Relaxed crystal structures

KZnAs (P-6m2), relaxed in HSEsol:
{"group": "P-6m2", "cell": {"a": 4.179, "c": 5.15}, "sites": [["K", "1a", 0, 0, 0], ["Zn", "1d", "1/3", "2/3", 0.5], ["As", "1f", "2/3", "1/3", 0.5]]}

Na2Be2AsP (P4mm), relaxed in HSEsol:
{"group": "P4mm", "cell": {"a": 3.801, "c": 6.718}, "sites": [["Na", "1a", 0, 0, 0.667], ["Na", "1b", 0.5, 0.5, 0.3711], ["Be", "2c", 0.5, 0, 0.0099], ["As", "1a", 0, 0, 0.2075], ["P", "1b", 0.5, 0.5, 0.8266]]}

MgCuAs (Pnma), relaxed in HSEsol:
{"group": "Pnma", "cell": {"a": 6.686, "b": 3.937, "c": 7.283}, "sites": [["Mg", "4c", 0.0336, 0.25, 0.6841], ["Cu", "4c", 0.1196, 0.25, 0.0594], ["As", "4c", 0.2491, 0.25, 0.3786]]}

NaCuBe2As2 (P4/nmm), relaxed in HSEsol:
{"group": "P4/nmm", "origin": 2, "cell": {"a": 3.859, "c": 12.385}, "sites": [["Na", "2c", 0.25, 0.25, 0.4186], ["Cu", "2a", 0.75, 0.25, 0], ["Be", "4f", 0.75, 0.25, 0.226], ["As", "2c", 0.25, 0.25, 0.1253], ["As", "2c", 0.25, 0.25, 0.6688]]}

Be2Si (Fm-3m), relaxed in HSEsol:
{"group": "Fm-3m", "cell": {"a": 5.258}, "sites": [["Si", "4a", 0, 0, 0], ["Be", "8c", 0.25, 0.25, 0.25]]}

NaCuBe2As2 (P4/nmm), relaxed in HSEsol:
{"group": "P4/nmm", "origin": 2, "cell": {"a": 3.776, "c": 12.62}, "sites": [["Na", "2c", 0.25, 0.25, 0.4181], ["Cu", "2c", 0.25, 0.25, 0.9256], ["Be", "4f", 0.75, 0.25, 0.2239], ["As", "2c", 0.25, 0.25, 0.1163], ["As", "2c", 0.25, 0.25, 0.6688]]}

Na2Be2AsP (Pmma), relaxed in HSEsol:
{"group": "Pmma", "cell": {"a": 5.371, "b": 5.374, "c": 6.727}, "sites": [["Na", "2e", 0.25, 0, 0.6531], ["Na", "2f", 0.25, 0.5, 0.3569], ["Be", "4g", 0, 0.2598, 0], ["As", "2e", 0.25, 0, 0.1963], ["P", "2f", 0.25, 0.5, 0.8152]]}

Na2Be2AsP (P4mm), relaxed in r2SCAN:
{"group": "P4mm", "cell": {"a": 3.823, "c": 6.751}, "sites": [["Na", "1a", 0, 0, 0.667], ["Na", "1b", 0.5, 0.5, 0.3698], ["Be", "2c", 0.5, 0, 0.0098], ["As", "1a", 0, 0, 0.2082], ["P", "1b", 0.5, 0.5, 0.8259]]}

Na2Be2AsP (Pmma), relaxed in HSEsol:
{"group": "Pmma", "cell": {"a": 8.779, "b": 3.725, "c": 6.453}, "sites": [["Na", "2a", 0, 0, 0], ["Na", "2d", 0, 0.5, 0.5], ["Be", "2e", 0.25, 0, 0.6739], ["Be", "2f", 0.25, 0.5, 0.1587], ["As", "2e", 0.25, 0, 0.3332], ["P", "2f", 0.25, 0.5, 0.8328]]}

Na2Be2AsP (P-6m2), relaxed in HSEsol:
{"group": "P-6m2", "cell": {"a": 3.728, "c": 8.77}, "sites": [["Na", "2g", 0, 0, 0.2537], ["Be", "1e", "2/3", "1/3", 0], ["Be", "1d", "1/3", "2/3", 0.5], ["As", "1c", "1/3", "2/3", 0], ["P", "1f", "2/3", "1/3", 0.5]]}
